Relaxed structures from a DFT study of Ti(HBr)NBr3 adsorbed on N/Ti-terminated TiN(100)

They can include metastable forms and reference structures, such as a clean host or a free molecule. Learned potentials proposed many of the starting structures, and made any amorphous part.

A slab (Br4HN49Ti49), relaxed in rev-vdW-DF2 with the first 48 atoms held:
103
Lattice="10.7848 0 0 -4.148 9.9552 0 0 0 25" pbc="T T F"
N 0.01 0 6
Ti 2.084 0.415 6
N 4.158 0.83 6
Ti 6.232 1.244 6
N 8.306 1.659 6
Ti -0.405 2.074 6
N 1.669 2.489 6
Ti 3.743 2.904 6
N 5.817 3.318 6
Ti 7.891 3.733 6
N -0.82 4.148 6
Ti 1.254 4.563 6
N 3.328 4.978 6
Ti 5.402 5.392 6
N 7.476 5.807 6
Ti -1.234 6.222 6
N 0.84 6.637 6
Ti 2.914 7.052 6
N 4.988 7.466 6
Ti 7.062 7.881 6
N -1.649 8.296 6
Ti 0.425 8.711 6
N 2.499 9.126 6
Ti 4.573 9.54 6
Ti 0.01 0 8.115
N 2.084 0.415 8.115
Ti 4.158 0.83 8.115
N 6.232 1.244 8.115
Ti 8.306 1.659 8.115
N -0.405 2.074 8.115
Ti 1.669 2.489 8.115
N 3.743 2.904 8.115
Ti 5.817 3.318 8.115
N 7.891 3.733 8.115
Ti -0.82 4.148 8.115
N 1.254 4.563 8.115
Ti 3.328 4.978 8.115
N 5.402 5.392 8.115
Ti 7.476 5.807 8.115
N -1.234 6.222 8.115
Ti 0.84 6.637 8.115
N 2.914 7.052 8.115
Ti 4.988 7.466 8.115
N 7.062 7.881 8.115
Ti -1.649 8.296 8.115
N 0.425 8.711 8.115
Ti 2.499 9.126 8.115
N 4.573 9.54 8.115
N 0.011 -0.001 10.241
Ti 2.097 0.46 10.223
Ti 6.196 1.267 10.225
N 8.306 1.659 10.244
Ti -0.373 2.082 10.209
Ti 7.865 3.727 10.22
N -0.818 4.148 10.239
Ti 1.292 4.522 10.222
Ti 5.384 5.367 10.227
N 7.473 5.806 10.241
Ti -1.229 6.215 10.209
N 0.84 6.631 10.241
Ti 2.916 7.029 10.218
N 4.988 7.464 10.241
Ti 7.061 7.878 10.217
N -1.652 8.301 10.243
Ti 0.421 8.738 10.217
N 2.497 9.128 10.238
Ti 4.564 9.545 10.211
N 4.154 0.839 10.258
N 1.679 2.49 10.274
N 5.803 3.317 10.27
N 3.33 4.97 10.259
Ti 3.737 2.902 10.376
Ti 8.304 1.645 12.231
Ti -0.837 4.16 12.225
Ti 7.478 5.821 12.235
Ti 0.824 6.646 12.225
Ti 4.998 7.479 12.231
Ti -1.662 8.278 12.231
Ti 2.512 9.119 12.225
Ti 6.637 9.939 12.23
N 2.061 0.382 12.318
N 6.249 1.234 12.33
N -0.435 2.066 12.343
N 7.921 3.74 12.331
N 1.226 4.582 12.314
N 5.416 5.415 12.334
N 2.907 7.084 12.319
N 0.428 8.677 12.319
Ti 4.177 0.759 12.359
Ti 5.906 3.34 12.365
Ti 3.322 5.053 12.359
N -1.234 6.222 12.372
N 7.06 7.883 12.376
N 4.571 9.541 12.375
N 3.747 2.906 12.534
Ti 1.587 2.472 12.608
N 1.804 2.514 14.438
Ti 3.514 2.859 14.58
Br 4.216 0.409 14.976
Br 6.242 3.407 15.02
Br 3.217 5.389 14.978
H 4.903 3.13 17.423
Br 3.495 2.854 17.579

A slab (Br4HN49Ti49), relaxed in rev-vdW-DF2 with the first 48 atoms held:
103
Lattice="10.7848 0 0 -4.148 9.9552 0 0 0 25" pbc="T T F"
N 0.01 0 6
Ti 2.084 0.415 6
N 4.158 0.83 6
Ti 6.232 1.244 6
N 8.306 1.659 6
Ti -0.405 2.074 6
N 1.669 2.489 6
Ti 3.743 2.904 6
N 5.817 3.318 6
Ti 7.891 3.733 6
N -0.82 4.148 6
Ti 1.254 4.563 6
N 3.328 4.978 6
Ti 5.402 5.392 6
N 7.476 5.807 6
Ti -1.234 6.222 6
N 0.84 6.637 6
Ti 2.914 7.052 6
N 4.988 7.466 6
Ti 7.062 7.881 6
N -1.649 8.296 6
Ti 0.425 8.711 6
N 2.499 9.126 6
Ti 4.573 9.54 6
Ti 0.01 0 8.115
N 2.084 0.415 8.115
Ti 4.158 0.83 8.115
N 6.232 1.244 8.115
Ti 8.306 1.659 8.115
N -0.405 2.074 8.115
Ti 1.669 2.489 8.115
N 3.743 2.904 8.115
Ti 5.817 3.318 8.115
N 7.891 3.733 8.115
Ti -0.82 4.148 8.115
N 1.254 4.563 8.115
Ti 3.328 4.978 8.115
N 5.402 5.392 8.115
Ti 7.476 5.807 8.115
N -1.234 6.222 8.115
Ti 0.84 6.637 8.115
N 2.914 7.052 8.115
Ti 4.988 7.466 8.115
N 7.062 7.881 8.115
Ti -1.649 8.296 8.115
N 0.425 8.711 8.115
Ti 2.499 9.126 8.115
N 4.573 9.54 8.115
N 0.007 0.003 10.236
Ti 2.075 0.421 10.203
N 4.154 0.828 10.232
Ti 6.25 1.258 10.205
Ti -0.433 2.096 10.22
N 1.663 2.488 10.235
Ti 3.75 2.912 10.216
Ti 1.242 4.558 10.22
N 3.332 4.981 10.238
Ti 5.435 5.38 10.227
Ti -1.255 6.195 10.21
N 0.837 6.639 10.237
Ti 2.931 7.046 10.214
N 4.987 7.46 10.245
Ti 7.055 7.854 10.221
N -1.651 8.297 10.237
Ti 0.417 8.713 10.208
N 2.494 9.124 10.233
Ti 4.57 9.546 10.224
N 8.306 1.664 10.265
N 5.825 3.318 10.251
Ti 7.9 3.75 10.346
N -0.821 4.147 10.26
N 7.48 5.801 10.271
Ti 0.028 0.006 12.222
Ti 4.13 0.805 12.221
Ti 1.679 2.469 12.228
Ti 3.245 4.986 12.229
Ti 0.835 6.663 12.223
Ti 4.95 7.544 12.244
Ti -1.64 8.329 12.236
Ti 2.468 9.126 12.224
N 6.192 1.222 12.308
Ti 8.329 1.595 12.348
N -0.393 2.06 12.345
Ti 5.757 3.199 12.288
N 1.274 4.571 12.347
N -1.215 6.254 12.302
N 7.043 7.934 12.313
N 2.077 0.416 12.375
N 3.732 2.895 12.388
N 7.943 3.722 12.418
Ti -0.731 4.143 12.353
Ti 7.563 5.922 12.4
N 2.906 7.055 12.376
N 0.419 8.713 12.372
N 4.567 9.529 12.366
N 5.346 5.414 12.627
N 5.96 4.777 13.672
Ti 7.579 4.104 14.395
Br 7.765 1.568 15.014
Br -0.62 4.149 14.997
Br 7.846 6.675 15.035
Br 6.692 4.278 17.159
H 6.532 2.881 17.479
